Relaxed structures: P4/mmm MnIr(112) on Pnma Sb2S3(101)

3 cells of MnIr(112) on 1 of Sb2S3(101), with [1-10] along [010]; the film is strained by +1.2% and −0.5% in the plane and −0.4% along its normal. The learned potential PET-MAD placed the film on the substrate, for up to three pairs of terminations. DFT then relaxed up to 6 Å on each side of the interface, with the rest of the substrate held and the rest of the film rigid, and the same atoms of each slab alone.

The interface (27 Ir, 27 Mn, 36 S and 24 Sb atoms), relaxed in r2SCAN+rVV10:
114
Lattice="3.8389 0 0 0 16.0262 0 0 0 50.4" pbc="T T F"
S 2.878 14.323 7.264
S 0.963 11.507 8.583
Sb 0.959 13.998 8.841
S 0.954 8.05 8.981
Sb 2.872 6.458 9.334
Sb 2.887 10.725 10.275
S 0.957 4.126 10.352
Sb 2.879 2.115 10.834
S 2.88 12.975 11.234
S 0.958 0.448 11.619
S 2.874 6.793 11.794
S 0.963 10.221 12.36
Sb 0.95 5.087 12.614
S 2.881 3.066 13.091
Sb 0.956 12.537 13.193
Sb 0.96 0.814 14.13
S 2.879 15.173 14.269
Sb 2.879 9.296 14.589
S 2.879 11.801 14.915
S 2.879 6.206 15.242
S 0.96 9.19 16.259
S 0.96 3.594 16.586
Sb 0.96 6.1 16.912
S 0.96 0.222 17.232
Sb 2.879 14.581 17.371
Sb 2.879 2.832 18.295
S 0.96 12.333 18.378
Sb 2.879 10.304 18.847
S 2.879 5.137 19.18
S 0.96 8.61 19.643
S 2.879 14.956 19.87
S 0.96 2.402 20.333
Sb 0.96 13.263 20.666
S 2.879 11.233 21.135
Sb 0.96 4.708 21.218
Sb 0.96 8.985 22.142
S 2.879 7.317 22.28
Sb 2.879 1.44 22.601
S 2.879 3.946 22.927
S 2.879 14.377 23.253
S 0.96 1.334 24.271
S 0.96 11.765 24.597
Sb 0.96 14.271 24.923
S 0.96 8.393 25.244
Sb 2.879 6.726 25.382
Sb 2.89 10.807 26.247
S 0.958 4.548 26.349
Sb 2.877 2.273 27.254
S 2.882 13.162 27.31
S 2.877 7.264 27.854
S 0.957 0.8 28.145
S 0.96 10.339 28.143
Sb 0.959 5.53 28.552
Sb 0.962 12.583 29.097
S 2.876 3.634 29.332
S 2.881 11.464 30.863
S 2.883 14.5 30.905
Sb 0.965 1.592 31.226
Sb 0.965 8.779 31.248
S 0.963 6.025 31.802
Ir 2.884 12.966 32.64
Mn 2.883 4.708 32.715
Ir 2.884 7.488 32.672
Mn 2.884 10.271 32.812
Mn 2.884 15.56 32.829
Ir 2.885 2.14 32.869
Ir 0.965 8.961 33.997
Mn 0.964 11.667 34.049
Mn 0.965 0.901 34.13
Ir 0.965 3.561 34.112
Mn 0.965 6.246 34.137
Ir 0.965 14.264 34.1
Mn 2.884 7.705 35.35
Mn 2.884 2.338 35.432
Ir 2.884 5.012 35.428
Ir 2.884 10.375 35.379
Mn 2.884 13.03 35.383
Ir 2.884 15.703 35.409
Ir 0.965 1.085 36.737
Mn 0.965 3.763 36.701
Ir 0.965 6.45 36.713
Mn 0.965 9.125 36.691
Ir 0.965 11.79 36.712
Mn 0.965 14.453 36.704
Ir 2.884 2.524 38.035
Mn 2.884 5.195 38.035
Ir 2.884 7.866 38.035
Mn 2.884 10.537 38.035
Ir 2.884 13.208 38.035
Mn 2.884 15.879 38.035
Mn 0.965 1.281 39.345
Ir 0.965 3.952 39.345
Mn 0.965 6.623 39.345
Ir 0.965 9.294 39.345
Mn 0.965 11.965 39.345
Ir 0.965 14.637 39.345
Ir 2.884 0.039 40.656
Mn 2.884 2.71 40.656
Ir 2.884 5.381 40.656
Mn 2.884 8.052 40.656
Ir 2.884 10.723 40.656
Mn 2.884 13.394 40.656
Ir 0.965 1.468 41.966
Mn 0.965 4.139 41.966
Ir 0.965 6.81 41.966
Mn 0.965 9.481 41.966
Ir 0.965 12.152 41.966
Mn 0.965 14.823 41.966
Mn 2.884 0.225 43.276
Ir 2.884 2.896 43.276
Mn 2.884 5.567 43.276
Ir 2.884 8.238 43.276
Mn 2.884 10.909 43.276
Ir 2.884 13.58 43.276

The strained slab of P4/mmm MnIr(112) alone (27 Ir and 27 Mn atoms), relaxed in r2SCAN+rVV10:
54
Lattice="3.8389 0 0 0 16.0262 0 0 0 24" pbc="T T F"
Mn 2.882 5.267 6.728
Mn 2.882 10.609 6.728
Mn 2.882 15.951 6.728
Ir 2.882 2.597 6.89
Ir 2.882 7.939 6.89
Ir 2.882 13.281 6.89
Ir 0.963 3.997 8.016
Ir 0.963 9.339 8.016
Ir 0.963 14.681 8.016
Mn 0.963 1.322 8.056
Mn 0.963 6.665 8.056
Mn 0.963 12.007 8.056
Ir 2.882 0.101 9.384
Mn 2.882 2.77 9.388
Ir 2.882 5.443 9.384
Mn 2.882 8.112 9.388
Ir 2.882 10.785 9.384
Mn 2.882 13.454 9.388
Ir 0.963 1.513 10.701
Mn 0.963 4.194 10.669
Ir 0.963 6.855 10.701
Mn 0.963 9.536 10.669
Ir 0.963 12.197 10.701
Mn 0.963 14.878 10.669
Mn 2.882 0.272 12
Ir 2.882 2.943 12
Mn 2.882 5.614 12
Ir 2.882 8.285 12
Mn 2.882 10.956 12
Ir 2.882 13.627 12
Mn 0.963 1.701 13.31
Ir 0.963 4.372 13.31
Mn 0.963 7.043 13.31
Ir 0.963 9.714 13.31
Mn 0.963 12.385 13.31
Ir 0.963 15.056 13.31
Ir 2.882 0.459 14.621
Mn 2.882 3.13 14.621
Ir 2.882 5.801 14.621
Mn 2.882 8.472 14.621
Ir 2.882 11.143 14.621
Mn 2.882 13.814 14.621
Ir 0.963 1.887 15.931
Mn 0.963 4.558 15.931
Ir 0.963 7.229 15.931
Mn 0.963 9.9 15.931
Ir 0.963 12.571 15.931
Mn 0.963 15.242 15.931
Mn 2.882 0.645 17.241
Ir 2.882 3.316 17.241
Mn 2.882 5.987 17.241
Ir 2.882 8.658 17.241
Mn 2.882 11.329 17.241
Ir 2.882 14 17.241
